Relaxed crystal structures

Cm2Fe3Ge (R-3m), relaxed in r2SCAN:
{"group": "R-3m", "cell": {"a": 5.224, "c": 13.268}, "sites": [["Ge", "3a", 0, 0, 0], ["Fe", "9d", 0.5, 0, 0.5], ["Cm", "6c", 0, 0, 0.3774]]}

Fe3GePo2 (P63/mmc), relaxed in r2SCAN:
{"group": "P6_3/mmc", "cell": {"a": 4.085, "c": 17.526}, "sites": [["Fe", "4e", 0, 0, 0.6823], ["Fe", "2c", "2/3", "1/3", 0.75], ["Ge", "2d", "1/3", "2/3", 0.75], ["Po", "4f", "2/3", "1/3", 0.5933]]}
